Relaxed structures from a DFT study of a vacancy of C next to interstitial H in C (Fd-3m)

They can include metastable forms and reference structures, such as a clean host or a free molecule. Learned potentials proposed many of the starting structures, and made any amorphous part.

A periodic cell (C255H, charge +1), relaxed in HSE06:
256
Lattice="-7.0913 7.0913 7.0913 7.0913 -7.0913 7.0913 7.0913 7.0913 -7.0913" pbc="T T T"
C 5.319 7.09 -5.319
C 6.204 4.431 -4.432
C 4.432 6.204 -4.433
C 5.317 5.317 -3.547
C 3.546 7.09 -3.546
C 9.748 2.661 -2.658
C 4.43 4.431 -2.661
C 7.976 4.432 -2.66
C 6.204 6.204 -2.661
C 4.434 7.974 -2.66
C 2.666 9.74 -2.652
C 7.089 1.773 -1.773
C 10.633 1.776 -1.77
C 5.315 3.543 -1.777
C 8.862 3.548 -1.772
C 3.541 5.316 -1.777
C 7.089 5.318 -1.776
C 1.772 7.09 -1.772
C 5.317 7.09 -1.776
C 3.549 8.858 -1.769
C 1.779 10.616 -1.752
C 6.205 0.886 -0.887
C 9.749 0.888 -0.885
C 0.888 2.658 -0.888
C 4.43 2.658 -0.888
C 7.979 2.661 -0.885
C 2.657 4.431 -0.889
C 6.202 4.433 -0.89
C 0.885 6.204 -0.886
C 4.425 6.206 -0.893
C 2.658 7.974 -0.885
C 0.889 9.74 -0.876
C 7.092 0.001 0.001
C 10.637 0.002 0
C 1.772 1.77 -0.002
C 5.316 1.771 -0.002
C 8.863 1.775 0.003
C 3.541 3.543 -0.003
C 7.082 3.542 -0.006
C 1.771 5.317 -0.001
C 5.3 5.313 -0.018
C -0.001 7.09 0.001
C 3.542 7.09 -0.001
C 7.088 7.093 -0.011
C 1.772 8.858 0.006
C 0.002 10.636 0
C 2.66 -0.887 0.887
C 6.208 -0.886 0.889
C 9.751 -0.886 0.886
C 0.886 0.885 0.885
C 4.432 0.886 0.887
C 7.978 0.887 0.887
C 11.523 0.886 0.886
C -0.887 2.659 0.886
C 2.658 2.658 0.885
C 6.205 2.66 0.887
C 9.748 2.662 0.889
C 0.886 4.431 0.886
C 4.428 4.433 0.884
C 7.984 4.454 0.903
C -0.888 6.204 0.887
C 2.657 6.204 0.886
C 6.197 6.214 0.88
C 0.885 7.975 0.889
C 4.428 7.979 0.885
C 2.658 9.748 0.889
C -0.887 9.75 0.887
C 0.886 11.522 0.887
C -0.886 13.296 0.885
C 6.988 5.265 1.67
C 3.546 -1.772 1.774
C 7.092 -1.771 1.774
C 10.637 -1.772 1.771
C 1.773 0 1.772
C 5.319 0.001 1.774
C 8.864 0.001 1.773
C 0 1.772 1.772
C 3.545 1.773 1.771
C 7.093 1.774 1.774
C 10.638 1.772 1.775
C -1.772 3.544 1.775
C 1.772 3.545 1.771
C 5.313 3.542 1.764
C 8.867 3.549 1.787
C -0.001 5.318 1.773
C 3.542 5.318 1.771
C -1.774 7.089 1.774
C 1.771 7.09 1.774
C 5.307 7.093 1.77
C -0.001 8.863 1.774
C 3.542 8.865 1.774
C 1.772 10.636 1.774
C 0 12.409 1.772
C 2.657 -2.658 2.66
C 6.204 -2.657 2.66
C 9.75 -2.659 2.658
C 0.886 -0.887 2.659
C 4.432 -0.885 2.66
C 7.978 -0.886 2.66
C -0.884 0.883 2.659
C 2.66 0.887 2.659
C 6.205 0.887 2.659
C 9.751 0.885 2.66
C -2.649 2.649 2.662
C 0.887 2.659 2.658
C 4.433 2.661 2.661
C 7.98 2.659 2.662
C -0.886 4.431 2.66
C 2.658 4.432 2.658
C 6.221 4.454 2.666
C -2.659 6.202 2.662
C 0.886 6.204 2.66
C 4.429 6.207 2.657
C -0.888 7.977 2.659
C 2.657 7.978 2.66
C -2.662 9.749 2.661
C 0.885 9.75 2.66
C 3.541 -3.541 3.547
C 7.089 -3.543 3.546
C 1.772 -1.772 3.545
C 5.317 -1.771 3.547
C 8.863 -1.773 3.545
C 0.001 -0.002 3.544
C 3.546 0.001 3.545
C 7.091 0.001 3.546
C -1.767 1.766 3.545
C 1.773 1.773 3.544
C 5.321 1.775 3.545
C 8.867 1.77 3.549
C 0.001 3.545 3.545
C 3.546 3.548 3.544
C 7.106 3.549 3.548
C -1.77 5.315 3.549
C 1.772 5.319 3.545
C 5.317 5.323 3.54
C -3.548 7.076 3.549
C -0.001 7.091 3.546
C 3.542 7.092 3.545
C -1.775 8.861 3.545
C 1.771 8.865 3.547
C -0.002 10.636 3.545
C -3.525 3.524 3.552
C 6.202 -4.429 4.431
C 4.43 -2.657 4.433
C 7.976 -2.659 4.432
C 2.659 -0.886 4.431
C 6.204 -0.886 4.433
C 9.748 -0.887 4.43
C 0.887 0.887 4.43
C 4.433 0.888 4.431
C 7.978 0.885 4.433
C -0.884 2.657 4.432
C 2.66 2.661 4.43
C 6.208 2.662 4.43
C -2.649 4.425 4.439
C 0.886 4.433 4.43
C 4.434 4.434 4.43
C -0.886 6.204 4.433
C 2.658 6.206 4.432
C 6.221 6.198 4.41
C -2.662 7.974 4.43
C 0.886 7.978 4.433
C 4.428 7.98 4.431
C -0.888 9.749 4.431
C 8 4.406 4.458
C -4.405 6.182 4.459
C 7.082 -5.313 5.322
C 5.315 -3.542 5.321
C 8.862 -3.547 5.316
C 3.543 -1.771 5.32
C 7.09 -1.772 5.319
C 1.772 0.001 5.315
C 5.318 0.002 5.319
C 0.001 1.773 5.315
C 3.548 1.776 5.314
C 7.093 1.772 5.319
C -1.767 3.542 5.322
C 1.775 3.55 5.314
C 5.322 3.548 5.316
C -3.525 5.312 5.34
C 0.001 5.319 5.319
C 3.546 5.32 5.316
C 7.106 5.316 5.315
C -5.316 7.076 5.315
C -1.772 7.089 5.32
C 1.772 7.092 5.319
C 5.313 7.1 5.322
C -3.549 8.86 5.316
C 4.43 -4.431 6.206
C 2.657 -2.657 6.207
C 6.203 -2.659 6.206
C 0.884 -0.885 6.202
C 4.43 -0.889 6.206
C -0.888 0.888 6.201
C 2.658 0.889 6.201
C 6.204 0.886 6.205
C -2.657 2.657 6.207
C 0.884 2.665 6.199
C 4.433 2.661 6.203
C -4.425 4.425 6.215
C -0.884 4.432 6.207
C 2.66 4.434 6.203
C 6.208 4.434 6.202
C -6.202 6.202 6.204
C -2.649 6.201 6.215
C 0.887 6.206 6.205
C 4.433 6.203 6.203
C -4.434 7.974 6.202
C 5.316 -5.317 7.093
C 3.543 -3.543 7.095
C 7.089 -3.546 7.091
C 1.767 -1.768 7.09
C 5.316 -1.773 7.094
C 3.55 0.011 7.085
C -1.773 1.773 7.091
C 1.779 1.791 7.073
C 5.32 1.775 7.089
C -3.543 3.542 7.098
C 0.001 3.549 7.091
C 3.548 3.55 7.088
C -5.316 5.315 7.094
C -1.767 5.318 7.098
C 1.773 5.32 7.09
C 5.321 5.319 7.089
C -7.09 7.089 7.09
C -3.545 7.089 7.092
C 4.429 -2.658 7.981
C 2.635 -0.895 7.996
C 0.874 0.891 7.973
C 4.431 0.886 7.978
C -0.888 2.662 7.976
C 2.658 2.663 7.975
C -2.658 4.432 7.981
C 0.887 4.434 7.977
C 4.433 4.433 7.976
C 1.834 0.108 8.756
C 3.543 -1.776 8.879
C -0.003 1.784 8.863
C 3.55 1.779 8.853
C -1.774 3.549 8.866
C 1.772 3.549 8.863
C 5.318 3.545 8.862
C -0.894 0.893 9.741
C -2.666 2.666 9.749
C 0.884 2.662 9.749
C 2.686 -2.687 9.773
C 2.635 0.868 9.759
H 1.249 -1.247 10.111
C -1.791 1.791 10.642
C 1.767 1.774 10.632
C 3.543 3.544 10.635
C 1.856 -1.855 10.719
C -0.103 0.103 10.69
C 0.892 0.869 11.502
C 2.657 2.657 11.521
C -0.886 0.886 13.295

A periodic cell (C255H, net moment 1 μB), relaxed in HSE06:
256
Lattice="-7.0913 7.0913 7.0913 7.0913 -7.0913 7.0913 7.0913 7.0913 -7.0913" pbc="T T T"
C 6.204 6.205 -6.204
C 7.091 5.319 -5.318
C 5.317 7.091 -5.318
C 6.204 4.432 -4.433
C 7.09 3.546 -3.546
C 5.317 5.318 -3.547
C 9.748 2.661 -2.659
C 4.429 4.431 -2.661
C 7.976 4.433 -2.66
C 6.204 6.204 -2.661
C 4.432 7.976 -2.66
C 2.663 9.746 -2.655
C 7.09 1.773 -1.774
C 10.633 1.775 -1.771
C 5.316 3.544 -1.776
C 8.863 3.547 -1.773
C 3.541 5.317 -1.777
C 7.09 5.319 -1.775
C 5.317 7.091 -1.776
C 3.547 8.861 -1.771
C 1.775 10.625 -1.758
C 6.205 0.887 -0.886
C 9.748 0.888 -0.884
C 13.293 0.886 -0.883
C 0.885 2.66 -0.885
C 4.43 2.658 -0.888
C 7.977 2.659 -0.888
C 2.657 4.431 -0.889
C 6.202 4.433 -0.89
C 4.424 6.205 -0.894
C 2.658 7.976 -0.886
C 0.888 9.745 -0.88
C -0.001 -0.001 0.001
C 3.546 -0.001 0.001
C 7.091 0.001 0.001
C 10.632 0.001 0.004
C 1.772 1.772 0
C 5.317 1.773 -0.001
C 8.862 1.775 0.002
C -0.001 3.546 0.001
C 3.543 3.544 -0.002
C 7.089 3.543 -0.006
C 1.771 5.318 -0.001
C 5.303 5.319 -0.015
C 0 7.091 -0.001
C 3.542 7.091 -0.001
C 1.772 8.861 0.004
C 0 10.637 0.001
C 2.66 -0.887 0.887
C 6.207 -0.886 0.889
C 9.748 -0.886 0.888
C 0.886 0.886 0.886
C 4.432 0.887 0.887
C 7.977 0.888 0.887
C 11.521 0.887 0.888
C -0.887 2.66 0.887
C 2.658 2.658 0.885
C 6.204 2.661 0.886
C 9.748 2.664 0.889
C 0.886 4.432 0.886
C 4.428 4.433 0.884
C 7.979 4.448 0.893
C -0.886 6.205 0.886
C 2.657 6.204 0.886
C 6.196 6.211 0.878
C 0.886 7.976 0.888
C 4.429 7.978 0.886
C 2.658 9.749 0.888
C -0.886 9.751 0.886
C 0.886 11.523 0.887
C 6.998 5.265 1.68
C 3.546 -1.773 1.774
C 7.092 -1.773 1.774
C 10.636 -1.773 1.773
C 1.773 0 1.773
C 5.319 0.001 1.773
C 8.863 0.001 1.774
C 0 1.772 1.773
C 3.545 1.773 1.772
C 7.092 1.775 1.774
C 10.636 1.774 1.775
C -1.772 3.545 1.774
C 1.772 3.546 1.772
C 5.312 3.543 1.77
C 8.864 3.553 1.782
C 0 5.319 1.773
C 3.543 5.319 1.772
C -1.772 7.091 1.773
C 1.771 7.091 1.773
C 5.312 7.092 1.772
C -0.001 8.864 1.773
C 3.543 8.865 1.774
C -1.772 10.638 1.772
C 1.772 10.637 1.774
C 2.657 -2.658 2.66
C 6.205 -2.66 2.66
C 0.886 -0.886 2.659
C 4.432 -0.886 2.659
C 7.977 -0.886 2.659
C 11.522 -0.887 2.659
C -0.885 0.885 2.659
C 2.659 0.887 2.659
C 6.205 0.888 2.659
C 9.75 0.887 2.66
C -2.653 2.654 2.661
C 0.886 2.659 2.658
C 4.43 2.659 2.659
C 7.979 2.663 2.661
C -0.886 4.432 2.659
C 2.658 4.433 2.658
C 6.211 4.448 2.661
C -2.659 6.203 2.66
C 0.886 6.205 2.659
C 4.429 6.206 2.659
C -0.887 7.977 2.659
C 2.657 7.978 2.66
C 6.195 7.979 2.658
C -2.658 9.751 2.659
C 0.885 9.75 2.659
C 4.425 9.756 2.66
C 3.541 -3.542 3.546
C 1.772 -1.772 3.545
C 5.319 -1.773 3.545
C 8.863 -1.774 3.544
C 0 -0.001 3.544
C 3.546 0.001 3.545
C 7.092 0.001 3.545
C 10.636 0 3.545
C -1.77 1.769 3.545
C 1.773 1.773 3.544
C 5.32 1.775 3.544
C 8.865 1.773 3.547
C -3.532 3.534 3.549
C 0 3.546 3.545
C 3.545 3.547 3.545
C 7.1 3.553 3.546
C -1.771 5.317 3.547
C 1.772 5.319 3.545
C 5.315 5.323 3.545
C -3.547 7.082 3.547
C -0.001 7.091 3.546
C 3.542 7.092 3.546
C -1.774 8.863 3.545
C 1.771 8.865 3.546
C 5.303 8.875 3.546
C 6.981 7.173 3.625
C 6.202 -4.431 4.432
C 4.431 -2.658 4.432
C 7.976 -2.661 4.431
C 2.659 -0.886 4.431
C 6.206 -0.886 4.43
C 9.748 -0.887 4.43
C 0.887 0.887 4.43
C 4.434 0.888 4.43
C 7.978 0.887 4.432
C -0.885 2.658 4.432
C 2.659 2.661 4.43
C 6.207 2.664 4.43
C -2.652 4.428 4.437
C 0.886 4.434 4.43
C 4.432 4.434 4.431
C 7.992 4.42 4.45
C -0.886 6.205 4.433
C 2.657 6.206 4.432
C 6.198 6.206 4.435
C -2.661 7.975 4.43
C 0.885 7.978 4.432
C 4.426 7.979 4.434
C -0.888 9.75 4.431
C -4.41 6.19 4.455
C 7.088 -5.314 5.326
C 5.316 -3.544 5.319
C 8.862 -3.548 5.316
C 3.546 -1.772 5.317
C 7.091 -1.773 5.317
C 1.773 0.001 5.315
C 5.322 0.001 5.314
C 8.863 0 5.318
C 0 1.773 5.316
C 3.547 1.775 5.315
C 7.093 1.774 5.318
C -1.769 3.543 5.321
C 1.773 3.549 5.315
C 5.32 3.548 5.317
C -3.529 5.316 5.336
C 0 5.319 5.319
C 3.544 5.32 5.319
C 7.096 5.319 5.319
C -5.318 7.082 5.318
C -1.772 7.09 5.32
C 1.771 7.092 5.319
C 5.304 7.092 5.332
C -3.548 8.861 5.316
C 4.43 -4.431 6.206
C 2.658 -2.657 6.205
C 6.204 -2.659 6.205
C 0.885 -0.885 6.202
C 4.438 -0.886 6.198
C 7.977 -0.887 6.204
C -0.887 0.886 6.202
C 2.661 0.888 6.199
C 6.206 0.887 6.203
C -2.658 2.658 6.207
C 0.886 2.664 6.198
C 4.433 2.66 6.203
C -4.427 4.428 6.213
C -0.884 4.431 6.207
C 2.658 4.433 6.204
C 6.206 4.434 6.204
C -6.205 6.203 6.206
C -2.651 6.203 6.214
C 0.886 6.205 6.206
C 4.425 6.205 6.211
C -4.434 7.975 6.203
C 5.316 -5.317 7.094
C 3.544 -3.543 7.093
C 1.772 -1.768 7.089
C 5.319 -1.772 7.091
C -0.001 0.001 7.085
C 3.558 0.001 7.077
C -1.773 1.771 7.092
C 1.773 1.784 7.076
C 5.32 1.774 7.089
C -3.544 3.543 7.096
C 0.001 3.545 7.091
C 3.546 3.547 7.09
C -5.317 5.317 7.094
C -1.768 5.318 7.097
C 1.772 5.319 7.092
C 5.317 5.319 7.092
C 4.431 -2.657 7.979
C 2.661 -0.885 7.971
C 0.885 0.887 7.968
C 4.435 0.886 7.975
C -0.886 2.657 7.979
C 2.659 2.66 7.975
C -2.657 4.431 7.98
C 0.886 4.431 7.978
C 4.432 4.432 7.978
C 1.852 0.082 8.754
C 3.545 -1.773 8.87
C 0.001 1.769 8.865
C 3.552 1.777 8.861
C -1.773 3.545 8.865
C 1.772 3.544 8.863
C 2.651 0.874 9.748
C 0.885 2.655 9.749
C 2.658 4.43 9.75
C 2.677 -2.671 9.765
H 1.233 -1.192 10.097
C 1.766 1.764 10.631
C -0.001 3.544 10.637
C 3.543 3.543 10.635
C 1.842 -1.83 10.707
C 0.883 0.874 11.516
C 2.655 2.653 11.52

A periodic cell (C255H, charge -1, net moment 2 μB), relaxed in HSE06:
256
Lattice="-7.0913 7.0913 7.0913 7.0913 -7.0913 7.0913 7.0913 7.0913 -7.0913" pbc="T T T"
C 6.205 6.205 -6.206
C 7.091 5.319 -5.319
C 5.319 7.091 -5.319
C 6.205 4.433 -4.433
C 4.432 6.204 -4.433
C 7.09 3.546 -3.546
C 5.318 5.318 -3.546
C 3.545 7.09 -3.546
C 9.748 2.661 -2.658
C 4.43 4.431 -2.661
C 7.976 4.433 -2.659
C 6.205 6.204 -2.659
C 4.434 7.975 -2.659
C 2.664 9.743 -2.654
C 10.635 1.774 -1.772
C 5.317 3.545 -1.774
C 8.863 3.546 -1.772
C 3.541 5.318 -1.777
C 7.09 5.319 -1.772
C 1.772 7.09 -1.773
C 5.318 7.09 -1.774
C 3.548 8.86 -1.77
C 1.774 10.62 -1.756
C 6.204 0.886 -0.887
C 9.749 0.888 -0.885
C 0.884 2.662 -0.884
C 4.43 2.658 -0.888
C 7.976 2.657 -0.889
C 2.657 4.431 -0.888
C 6.202 4.432 -0.888
C 0.885 6.204 -0.886
C 4.425 6.203 -0.893
C 2.659 7.975 -0.884
C 0.889 9.742 -0.878
C 3.546 -0.001 0
C 7.091 0.001 0
C 10.635 0 0.002
C 1.772 1.772 -0.001
C 5.318 1.772 0
C 8.863 1.774 0.001
C -0.001 3.547 0.002
C 3.544 3.545 -0.001
C 7.093 3.541 -0.005
C 1.772 5.318 0
C 5.306 5.323 -0.012
C -0.001 7.091 0
C 3.544 7.09 -0.001
C 1.772 8.859 0.005
C 0 10.636 0
C 2.659 -0.887 0.886
C 6.207 -0.886 0.889
C 9.749 -0.886 0.887
C 0.886 0.886 0.885
C 4.431 0.886 0.886
C 7.977 0.888 0.887
C 11.522 0.887 0.887
C -0.887 2.66 0.887
C 2.658 2.658 0.885
C 6.204 2.66 0.886
C 9.747 2.663 0.889
C 0.885 4.433 0.887
C 4.43 4.432 0.884
C 7.97 4.444 0.894
C -0.888 6.205 0.887
C 2.659 6.204 0.887
C 6.2 6.201 0.882
C 0.886 7.975 0.889
C 4.432 7.976 0.888
C 2.659 9.748 0.889
C -0.887 9.751 0.886
C 0.886 11.523 0.886
C 7.018 5.276 1.7
C 3.545 -1.772 1.774
C 7.092 -1.772 1.774
C 10.636 -1.773 1.772
C 1.772 0 1.772
C 5.319 0.001 1.773
C 8.863 0 1.773
C 0 1.772 1.772
C 3.543 1.771 1.773
C 7.092 1.775 1.773
C 10.637 1.773 1.774
C -1.773 3.545 1.774
C 1.773 3.546 1.772
C 5.313 3.541 1.775
C 8.863 3.552 1.781
C -0.001 5.319 1.773
C 3.546 5.319 1.772
C 1.772 7.09 1.774
C 5.319 7.092 1.772
C -0.001 8.863 1.773
C 3.544 8.865 1.774
C -1.772 10.639 1.773
C 1.772 10.637 1.774
C 2.657 -2.657 2.66
C 6.205 -2.659 2.66
C 0.886 -0.887 2.659
C 4.432 -0.886 2.66
C 7.977 -0.886 2.659
C -0.884 0.884 2.659
C 2.658 0.886 2.659
C 6.205 0.888 2.659
C 9.75 0.886 2.66
C -2.651 2.651 2.662
C 0.886 2.659 2.659
C 4.429 2.657 2.658
C 7.979 2.662 2.661
C -0.887 4.432 2.66
C 2.659 4.433 2.658
C 6.212 4.444 2.652
C 0.886 6.205 2.659
C 4.434 6.206 2.658
C -0.888 7.977 2.659
C 2.659 7.977 2.66
C -2.658 9.753 2.658
C 0.885 9.75 2.66
C 3.541 -3.541 3.546
C 7.09 -3.546 3.545
C 1.771 -1.772 3.546
C 5.318 -1.772 3.546
C 8.863 -1.773 3.545
C 0.001 -0.001 3.545
C 3.545 0 3.546
C 7.091 0 3.545
C -1.768 1.768 3.545
C 1.773 1.773 3.545
C 5.319 1.774 3.545
C 8.865 1.772 3.547
C -3.529 3.529 3.547
C 0 3.546 3.545
C 3.546 3.546 3.544
C 7.099 3.552 3.545
C -1.773 5.317 3.547
C 1.773 5.319 3.545
C 5.323 5.322 3.542
C -0.001 7.091 3.545
C 3.546 7.092 3.545
C -1.775 8.863 3.545
C 1.772 8.864 3.546
C 6.202 -4.43 4.432
C 4.43 -2.658 4.433
C 7.976 -2.66 4.431
C 2.658 -0.886 4.433
C 6.205 -0.886 4.431
C 9.748 -0.887 4.43
C 0.887 0.886 4.432
C 4.433 0.888 4.431
C 7.978 0.886 4.432
C -0.884 2.657 4.432
C 2.66 2.661 4.43
C 6.208 2.663 4.429
C -2.652 4.427 4.437
C 0.887 4.434 4.43
C 4.435 4.435 4.429
C -0.887 6.204 4.432
C 2.659 6.206 4.431
C 6.212 6.212 4.42
C -2.664 7.975 4.429
C 0.885 7.977 4.431
C 4.43 7.98 4.432
C -0.888 9.749 4.431
C 7.996 4.413 4.451
C -4.413 6.186 4.451
C 7.093 -5.313 5.323
C 5.317 -3.544 5.319
C 8.863 -3.547 5.317
C 3.544 -1.772 5.319
C 7.09 -1.773 5.318
C 1.772 0 5.319
C 5.32 0 5.317
C 0.001 1.773 5.317
C 3.546 1.774 5.317
C 7.092 1.773 5.319
C -1.769 3.543 5.321
C 1.772 3.55 5.314
C 5.32 3.548 5.316
C -3.529 5.317 5.335
C 0 5.319 5.318
C 3.546 5.319 5.318
C 7.099 5.319 5.312
C -1.773 7.09 5.319
C 1.773 7.092 5.318
C 5.313 7.089 5.323
C -3.548 8.862 5.316
C -0.001 8.862 5.317
C 6.204 -6.205 6.204
C 4.43 -4.431 6.206
C 2.655 -2.656 6.208
C 6.203 -2.658 6.206
C 0.885 -0.885 6.207
C 4.434 -0.885 6.202
C -0.886 0.885 6.205
C 2.659 0.888 6.203
C 6.205 0.887 6.204
C -2.657 2.657 6.207
C 0.887 2.666 6.198
C 4.433 2.661 6.203
C -4.427 4.427 6.212
C -0.884 4.432 6.207
C 2.66 4.434 6.203
C 6.208 4.435 6.201
C -2.651 6.202 6.213
C 0.886 6.205 6.205
C 4.429 6.206 6.207
C -4.435 7.975 6.201
C 5.318 -5.318 7.091
C 3.543 -3.543 7.093
C 1.769 -1.769 7.096
C 5.317 -1.772 7.092
C -0.001 0.001 7.092
C 3.55 -0.002 7.086
C -1.772 1.772 7.092
C 1.768 1.785 7.079
C 5.318 1.773 7.091
C -3.544 3.543 7.096
C 0.001 3.547 7.091
C 3.546 3.547 7.09
C -5.318 5.317 7.092
C -1.768 5.319 7.096
C 1.773 5.319 7.091
C 5.319 5.319 7.09
C 4.428 -2.656 7.981
C 2.647 -0.879 7.985
C 0.889 0.891 7.973
C 4.431 0.887 7.977
C -0.886 2.659 7.979
C 2.659 2.661 7.976
C -2.658 4.432 7.98
C 0.887 4.432 7.978
C 4.433 4.433 7.976
C 1.815 0.073 8.791
C 3.539 -1.772 8.872
C 5.316 -0.001 8.865
C -0.001 1.772 8.863
C 3.55 1.778 8.866
C -1.774 3.547 8.865
C 1.772 3.545 8.864
C 2.647 0.879 9.743
C 0.885 2.656 9.749
C 2.658 4.431 9.749
C 2.678 -2.679 9.769
C 4.428 -0.888 9.752
C -0.891 0.891 9.754
C -2.666 2.666 9.752
H 1.229 -1.23 10.093
C 3.539 -0.008 10.636
C -1.785 1.785 10.633
C 1.769 1.768 10.633
C 3.544 3.545 10.636
C 1.846 -1.847 10.711
C -0.074 0.073 10.679
C 0.879 0.879 11.511
C 2.655 2.656 11.52
C 1.772 -0.008 12.403
C 0.887 -0.888 13.293
C 0 -0.001 14.181
